Relaxed point defects in Sc2MgZrAs4 (Cmmm)

Each is one defect in a periodic cell, named by the atoms that it adds and removes. Nearby atoms may have rearranged, and its site needn't be the most stable one. Unless it was free, the lattice is the bulk crystal's, which may come from another functional.

One interstitial H atom (As8HMg2Sc4Zr2), relaxed in r2SCAN with the lattice free:
17
Lattice="7.809 0.0965 7.7791 7.7935 0.0535 0.0157 -11.6759 5.3628 -11.6381" pbc="T T T"
Zr -3.866 5.382 -9.729
As -5.816 5.404 -7.778
H -0.976 4.332 -7.137
Sc -1.922 2.699 -3.901
Sc 1.998 2.766 -3.868
As -1.926 5.45 -3.917
As 2.012 5.477 -3.834
As 0.02 2.732 -1.951
As 3.921 2.761 -1.941
Sc 1.977 2.745 -0.002
Sc 5.85 2.718 -0.011
Mg 3.908 0.052 1.877
As 3.93 2.801 1.939
As 7.841 2.784 1.958
As 9.729 0.117 3.874
Zr 7.755 0.09 5.829
Mg 11.821 0.163 5.931
